Relaxed structures: KGaGeSeS3

In KGaGeSeS3, every Ge atom was replaced by Si or Sn. Each began in the structure of KGaGeSeS3, and the atoms and the lattice relaxed within its symmetry.

KGaGeSeS3 (P1), relaxed in HSE06 (our DFT code):
7
Lattice="-3.469 3.3072 4.4272 3.3444 -3.3259 4.3634 3.4511 3.3052 -4.4424" pbc="T T T"
K 3.486 3.249 -4.342
S 1.751 4.413 -1.265
Ga 3.356 3.316 -0.044
S 2.292 1.713 1.198
Ge 3.396 0.008 2.136
Se 1.57 -1.168 3.098
S 1.008 1.627 5.583

KGaGeSeS3 (P1), relaxed in HSEsol (our DFT code):
7
Lattice="-3.4363 3.2869 4.3124 3.3244 -3.3062 4.2595 3.406 3.2729 -4.3278" pbc="T T T"
K 3.445 3.224 -4.251
S 1.737 4.393 -1.24
Ga 3.316 3.282 -0.037
S 2.247 1.703 1.195
Ge 3.365 0 2.09
Se 1.548 -1.186 3.015
S 1.025 1.605 5.456

KGaGeSeS3 (P1), relaxed in LDA (CP2K):
7
Lattice="-3.41 3.2668 4.1678 3.3127 -3.2947 4.1344 3.3605 3.2416 -4.1897" pbc="T T T"
S 1.73 4.397 -1.224
K 0.042 -0.028 0.045
Ga 3.276 3.241 -0.032
S 2.181 1.701 1.219
Ge 3.341 -0.015 2.034
Se 1.509 -1.243 2.879
S 1.071 1.568 5.313

KGaSiSeS3 (P1), relaxed in PBEsol (our DFT code):
7
Lattice="-3.4382 3.2721 4.3166 3.2909 -3.2773 4.2259 3.4081 3.244 -4.3216" pbc="T T T"
S 1.694 4.348 -1.271
Ga 3.305 3.263 -0.052
K -0.009 6.438 0.08
S 2.258 1.639 1.177
Si 3.348 0.016 2.06
Se 1.588 -1.131 2.994
S 0.955 1.643 5.486

KGaSiSeS3 (P1), relaxed in r2SCAN (our DFT code):
7
Lattice="-3.455 3.2882 4.3622 3.302 -3.2843 4.2596 3.4262 3.2523 -4.3602" pbc="T T T"
S 1.695 4.342 -1.273
Ga 3.32 3.278 -0.053
K -0.007 6.454 0.093
S 2.287 1.64 1.171
Si 3.361 0.021 2.075
Se 1.607 -1.107 3.044
S 0.93 1.666 5.524

KGaSiSeS3 (P1), relaxed in HSEsol (our DFT code):
7
Lattice="-3.4087 3.2458 4.3221 3.2783 -3.2582 4.2484 3.3876 3.2342 -4.3321" pbc="T T T"
K 3.416 3.168 -4.234
S 1.676 4.306 -1.259
Ga 3.292 3.246 -0.05
S 2.266 1.634 1.185
Si 3.333 0.016 2.072
Se 1.589 -1.119 3.009
S 0.952 1.64 5.476

KGaSnSeS3 (P1), relaxed in PBEsol (our DFT code):
7
Lattice="-3.5105 3.3904 4.2761 3.4247 -3.412 4.2484 3.448 3.3454 -4.2939" pbc="T T T"
S 1.886 4.604 -1.218
Ga 3.371 3.358 -0.02
S 2.186 1.866 1.228
Sn 3.439 -0.028 2.096
Se 1.44 -1.339 2.984
K -3.467 3.368 4.302
S 1.18 1.505 5.443

KGaSnSeS3 (P1), relaxed in r2SCAN (our DFT code):
7
Lattice="-3.5375 3.4163 4.3347 3.4402 -3.4237 4.2862 3.4791 3.3612 -4.3412" pbc="T T T"
S 1.895 4.608 -1.225
Ga 3.396 3.384 -0.02
S 2.224 1.868 1.215
Sn 3.46 -0.02 2.115
Se 1.464 -1.308 3.041
K -3.496 3.381 4.366
S 1.149 1.534 5.499

KGaSnSeS3 (P1), relaxed in HSEsol (our DFT code):
7
Lattice="-3.4941 3.368 4.3148 3.4012 -3.3872 4.2781 3.443 3.3324 -4.3303" pbc="T T T"
S 1.869 4.564 -1.218
K 0.041 -0.029 0.041
Ga 3.364 3.347 -0.024
S 2.199 1.845 1.211
Sn 3.422 -0.02 2.109
Se 1.45 -1.305 3.021
S 1.151 1.515 5.473

KGaSnSeS3 (P1), relaxed in LDA (CP2K):
7
Lattice="-3.4508 3.3438 4.1406 3.3818 -3.3599 4.1216 3.3814 3.2862 -4.1537" pbc="T T T"
S 1.871 4.567 -1.214
K 0.046 -0.012 0.014
Ga 3.312 3.3 -0.012
S 2.109 1.852 1.244
Sn 3.388 -0.031 2.04
Se 1.403 -1.366 2.861
S 1.207 1.467 5.311

KGaSnSeS3 (P1), held on the lattice of KGaGeSeS3, relaxed in HSE06 (our DFT code):
7
Lattice="-3.4702 3.3077 4.4293 3.343 -3.3229 4.3606 3.4538 3.3038 -4.4417" pbc="T T T"
K 3.483 3.263 -4.359
S 1.892 4.549 -1.272
Ga 3.363 3.322 -0.042
S 2.164 1.849 1.208
Sn 3.391 0 2.147
Se 1.418 -1.299 3.07
S 1.152 1.48 5.612

KGaSnSeS3 (P1), held on the lattice of KGaGeSeS3, relaxed in PBEsol (our DFT code):
7
Lattice="-3.4581 3.3114 4.291 3.3487 -3.3318 4.2425 3.4186 3.2889 -4.3077" pbc="T T T"
S 1.898 4.568 -1.254
K 0.034 -0.026 0.044
Ga 3.335 3.302 -0.033
S 2.113 1.863 1.229
Sn 3.38 -0.016 2.092
Se 1.385 -1.348 2.956
S 1.195 1.447 5.478

KGaSnSeS3 (P1), held on the lattice of KGaGeSeS3, relaxed in r2SCAN (our DFT code):
7
Lattice="-3.4801 3.3323 4.3399 3.3575 -3.339 4.2701 3.4412 3.2966 -4.346" pbc="T T T"
S 1.905 4.569 -1.262
Ga 3.35 3.321 -0.033
K -0.007 6.587 0.04
S 2.138 1.861 1.214
Sn 3.393 -0.009 2.106
Se 1.404 -1.32 3.005
S 1.164 1.47 5.525

KGaSnSeS3 (P1), held on the lattice of KGaGeSeS3, relaxed in HSEsol (our DFT code):
7
Lattice="-3.4358 3.2853 4.3098 3.3261 -3.3088 4.2619 3.4053 3.2753 -4.3284" pbc="T T T"
S 1.878 4.528 -1.251
Ga 3.322 3.287 -0.036
K 0.032 -0.029 0.058
S 2.12 1.841 1.214
Sn 3.361 -0.011 2.101
Se 1.394 -1.321 2.979
S 1.173 1.45 5.489
